Relaxed structures: I-42m Cu2ZnGeS4(001) on Fm-3m Cs2TeBr6(100)

2 cells of Cu2ZnGeS4(001) on 1 of Cs2TeBr6(100), with [110] along [011]; the film is strained by +3.4% and +3.4% in the plane and −4.3% along its normal. The learned potential PET-MAD placed the film on the substrate, for up to three pairs of terminations. DFT then relaxed up to 6 Å on each side of the interface, with the rest of the substrate held and the rest of the film rigid, and the same atoms of each slab alone.

The interface (24 Br, 8 Cs, 20 Cu, 10 Ge, 40 S, 4 Te and 10 Zn atoms), relaxed in r2SCAN+rVV10:
116
Lattice="7.692 0 0 0 7.692 0 0 0 61.44" pbc="T T F"
Br 3.846 3.849 6.919
Cs 3.845 0.002 7.357
Br 1.931 1.927 9.728
Br 5.764 1.921 9.722
Te 3.851 3.845 9.666
Br 1.935 5.765 9.731
Br 5.768 5.764 9.721
Cs 0.009 3.841 12.424
Br 3.856 3.845 12.372
Br 0 7.69 12.459
Cs 3.852 7.689 12.474
Te 0 0 15.177
Br 1.92 1.92 15.177
Br 5.772 1.92 15.177
Br 1.92 5.772 15.177
Br 5.772 5.772 15.177
Br 0 0 17.892
Cs 3.846 0 17.896
Cs 0 3.846 17.896
Br 3.846 3.846 17.901
Br 1.926 1.926 20.616
Br 5.766 1.926 20.616
Te 3.846 3.846 20.616
Br 1.926 5.766 20.616
Br 5.766 5.766 20.616
Br 0.03 0.012 23.349
Br 3.831 3.849 23.323
Cs 0.011 3.854 23.327
Cs 3.843 0.004 23.367
Te 7.662 0.013 26.029
Br 5.763 1.951 25.959
Br 5.756 5.774 25.968
Br 1.905 1.924 26.071
Br 1.902 5.792 26.071
Cs 7.678 3.872 28.473
Br 7.403 0.006 28.819
Cu 1.25 0.189 30.747
Cu 5.274 4.083 31.22
S 5.431 1.985 31.383
S 1.42 2.249 31.414
S 1.57 5.843 31.388
S 5.212 6.187 31.375
Ge 7.273 2.13 32.725
Zn 3.412 2.151 32.713
Ge 3.382 6.019 32.721
Zn 7.252 6.003 32.678
S 3.386 0.172 34.038
S 7.25 0.281 34.039
S 7.251 3.998 34.026
S 3.412 4.157 34.04
Cu 1.472 0.223 35.272
Cu 5.321 0.225 35.265
Cu 1.482 4.072 35.264
Cu 5.337 4.07 35.263
S 1.55 2.146 36.505
S 5.255 2.15 36.507
S 1.409 5.996 36.507
S 5.396 5.992 36.505
Ge 3.401 2.151 37.805
Zn 7.249 2.15 37.805
Zn 3.403 5.996 37.805
Ge 7.247 5.997 37.805
S 7.247 0.158 39.105
S 3.405 0.3 39.106
S 3.401 4.004 39.105
S 7.251 4.146 39.106
Cu 1.478 0.225 40.335
Cu 5.324 0.224 40.335
Cu 1.478 4.07 40.335
Cu 5.324 4.071 40.335
S 5.396 2.146 41.566
S 1.409 2.15 41.568
S 1.55 5.992 41.566
S 5.255 5.996 41.568
Zn 3.403 2.15 42.866
Ge 7.247 2.151 42.866
Ge 3.401 5.997 42.866
Zn 7.249 5.996 42.866
S 3.401 0.158 44.166
S 7.251 0.3 44.166
S 7.247 4.004 44.166
S 3.405 4.146 44.166
Cu 1.478 0.224 45.396
Cu 5.324 0.225 45.395
Cu 1.478 4.071 45.395
Cu 5.324 4.07 45.396
S 1.55 2.146 46.626
S 5.255 2.15 46.628
S 1.409 5.996 46.628
S 5.396 5.992 46.626
Ge 3.401 2.151 47.926
Zn 7.249 2.15 47.927
Zn 3.403 5.996 47.927
Ge 7.247 5.997 47.926
S 7.247 0.158 49.226
S 3.405 0.3 49.227
S 3.401 4.004 49.226
S 7.251 4.146 49.227
Cu 1.477 0.227 50.451
Cu 5.325 0.223 50.474
Cu 1.479 4.069 50.474
Cu 5.323 4.072 50.451
S 1.412 2.139 51.688
S 5.389 2.159 51.684
S 1.543 6.005 51.684
S 5.258 5.985 51.688
Zn 3.403 2.147 53.043
Ge 7.245 2.148 53.004
Ge 3.399 5.994 53.004
Zn 7.249 5.993 53.043
S 3.573 0.127 54.337
S 7.072 0.323 54.337
S 7.419 3.973 54.337
S 3.226 4.169 54.337
Cu 1.476 0.225 54.544
Cu 5.322 4.071 54.544

The strained slab of I-42m Cu2ZnGeS4(001) alone (20 Cu, 10 Ge, 40 S and 10 Zn atoms), relaxed in r2SCAN+rVV10:
80
Lattice="7.692 0 0 0 7.692 0 0 0 38.4" pbc="T T F"
Cu 1.476 0.226 7.487
Cu 5.321 4.071 7.486
S 5.416 1.974 7.713
S 1.382 2.322 7.714
S 1.57 5.821 7.714
S 5.228 6.168 7.712
Zn 3.4 2.148 9.027
Zn 7.244 5.994 9.027
Ge 7.245 2.148 9.054
Ge 3.4 5.994 9.054
S 3.394 0.157 10.374
S 7.25 0.293 10.375
S 7.24 4.003 10.374
S 3.404 4.139 10.375
Cu 1.477 0.221 11.604
Cu 5.322 0.222 11.602
Cu 1.476 4.068 11.602
Cu 5.323 4.066 11.604
S 1.545 2.143 12.839
S 5.25 2.147 12.841
S 1.404 5.992 12.841
S 5.391 5.989 12.839
Ge 3.396 2.148 14.139
Zn 7.244 2.147 14.139
Zn 3.398 5.993 14.139
Ge 7.242 5.994 14.139
S 7.242 0.155 15.439
S 3.4 0.296 15.44
S 3.396 4.001 15.439
S 7.246 4.142 15.44
Cu 1.473 0.221 16.669
Cu 5.319 0.221 16.669
Cu 1.473 4.067 16.669
Cu 5.319 4.067 16.669
S 1.404 2.147 17.902
S 5.391 2.143 17.9
S 1.545 5.989 17.9
S 5.25 5.992 17.902
Zn 3.398 2.147 19.2
Ge 7.242 2.148 19.2
Ge 3.396 5.994 19.2
Zn 7.244 5.993 19.2
S 3.396 0.155 20.5
S 7.246 0.296 20.5
S 7.242 4.001 20.5
S 3.4 4.142 20.5
Cu 1.473 0.221 21.73
Cu 5.319 0.221 21.729
Cu 1.473 4.067 21.729
Cu 5.319 4.067 21.73
S 1.545 2.143 22.96
S 5.25 2.147 22.962
S 1.404 5.992 22.962
S 5.391 5.989 22.96
Ge 3.396 2.148 24.26
Zn 7.244 2.147 24.261
Zn 3.398 5.993 24.261
Ge 7.242 5.994 24.26
S 7.242 0.155 25.56
S 3.4 0.296 25.561
S 3.396 4.001 25.56
S 7.246 4.142 25.561
Cu 1.472 0.223 26.785
Cu 5.32 0.219 26.808
Cu 1.474 4.065 26.808
Cu 5.318 4.069 26.785
S 1.407 2.136 28.023
S 5.384 2.155 28.018
S 1.538 6.001 28.018
S 5.253 5.982 28.023
Ge 7.24 2.144 29.337
Ge 3.394 5.99 29.337
Zn 3.398 2.144 29.377
Zn 7.244 5.99 29.377
S 3.568 0.124 30.671
S 7.067 0.32 30.671
S 7.414 3.97 30.671
S 3.221 4.166 30.671
Cu 1.472 0.222 30.878
Cu 5.317 4.067 30.878
